Relaxed structures: SrPd2Bi

Films of SrPd2Bi were cut with (010) or (100) faces. Each has the bulk's composition, and bare surfaces. Indices refer to the conventional cell of the ordered crystal (Pna21). The in-plane lattice was held at the bulk's, and all atoms relaxed.

SrPd2Bi (Pna21), relaxed in PBEsol (GPAW):
{"group": "Pna2_1", "cell": {"a": 7.735, "b": 6.471, "c": 7.32}, "sites": [["Bi", "4a", 0.1452, 0.3522, 0.4243], ["Pd", "4a", 0.1411, 0.648, 0.1558], ["Pd", "4a", 0.1796, 0.5143, 0.7764], ["Sr", "4a", 0.0133, 0.8526, 0.52]]}

The (010) surface of SrPd2Bi (Pna21), 9.7 Å film, relaxed in r2SCAN (VASP):
24
Lattice="7.3826 0 0 0 7.8569 0 0 0 21.3923" pbc="T T F"
Bi 4.27 6.656 6.428
Sr 7.02 4.192 6.617
Pd 2.7 1.014 6.791
Pd 5.318 1.236 7.505
Pd 1.725 6.336 7.674
Bi 0.521 1.169 8.287
Sr 3.473 3.676 8.252
Pd 6.256 6.566 8.414
Pd 6.261 2.954 9.558
Sr 3.533 7.691 9.744
Bi 0.622 5.065 9.877
Pd 1.641 2.517 10.544
Pd 5.332 5.34 10.848
Bi 4.313 2.792 11.515
Sr 7.224 0.166 11.648
Pd 2.57 4.903 11.834
Pd 2.564 1.291 12.978
Sr 7.164 4.181 13.14
Bi 4.212 6.688 13.105
Pd 5.416 1.52 13.718
Pd 1.626 6.621 13.888
Pd 6.392 6.843 14.601
Sr 3.329 3.665 14.775
Bi 0.578 1.201 14.964

The (010) surface of SrPd2Bi (Pna21), 9.7 Å film, relaxed in PBEsol (GPAW):
24
Lattice="7.319 0 0 0 7.7334 0 0 0 21.3923" pbc="T T F"
Bi 4.211 6.595 6.429
Sr 6.991 4.061 6.648
Pd 2.67 1.063 6.834
Pd 5.273 1.239 7.508
Pd 1.694 6.269 7.675
Bi 0.502 1.102 8.325
Sr 3.478 3.668 8.294
Pd 6.169 6.427 8.397
Pd 6.212 2.903 9.585
Sr 3.514 7.582 9.737
Bi 0.624 4.996 9.873
Pd 1.63 2.462 10.54
Pd 5.289 5.271 10.852
Bi 4.283 2.738 11.52
Sr 7.173 0.151 11.655
Pd 2.552 4.831 11.807
Pd 2.509 1.306 12.995
Sr 7.138 4.065 13.098
Bi 4.161 6.632 13.067
Pd 5.354 1.464 13.717
Pd 1.613 6.494 13.884
Pd 6.33 6.671 14.558
Sr 3.332 3.672 14.744
Bi 0.551 1.138 14.963

The (100) surface of SrPd2Bi (Pna21), 11.6 Å film, relaxed in r2SCAN (VASP):
24
Lattice="6.5208 0 0 0 7.3826 0 0 0 24.3942" pbc="T T F"
Sr 2.335 3.471 6.842
Bi 5.52 4.256 7.251
Pd 0.153 1.726 7.955
Pd 0.923 5.887 8.147
Bi 2.454 0.594 8.914
Pd 3.543 5.346 8.908
Pd 4.323 2.635 9.206
Sr 5.556 7.246 10.116
Sr 0.819 3.579 10.373
Pd 2.175 6.3 11.202
Pd 3.07 1.696 11.548
Bi 4.131 4.297 11.46
Pd 6.33 5.387 12.846
Bi 0.871 0.605 12.934
Pd 5.436 2.608 13.192
Sr 4.079 7.27 14.021
Sr 2.296 3.555 14.279
Pd 1.063 6.326 15.188
Pd 0.282 1.655 15.486
Bi 5.715 4.285 15.48
Pd 4.184 2.195 16.248
Pd 3.414 5.417 16.439
Bi 2.259 0.564 17.143
Sr 5.595 7.162 17.553

The (100) surface of SrPd2Bi (Pna21), 11.6 Å film, relaxed in PBEsol (GPAW):
24
Lattice="6.4729 0 0 0 7.319 0 0 0 24.3942" pbc="T T F"
Sr 2.312 3.445 6.911
Bi 5.481 4.221 7.311
Pd 0.146 1.7 7.994
Pd 0.914 5.845 8.208
Pd 3.514 5.303 8.938
Bi 2.439 0.596 8.958
Pd 4.298 2.61 9.237
Sr 5.514 7.19 10.156
Sr 0.816 3.539 10.397
Pd 2.146 6.236 11.214
Bi 4.105 4.268 11.464
Pd 3.061 1.673 11.561
Pd 6.297 5.332 12.833
Bi 0.868 0.609 12.93
Pd 5.383 2.576 13.181
Sr 4.052 7.198 13.997
Sr 2.278 3.53 14.238
Pd 1.062 6.269 15.157
Bi 5.676 4.256 15.436
Pd 0.278 1.644 15.456
Pd 4.151 2.186 16.186
Pd 3.382 5.359 16.4
Bi 2.244 0.561 17.083
Sr 5.548 7.104 17.483
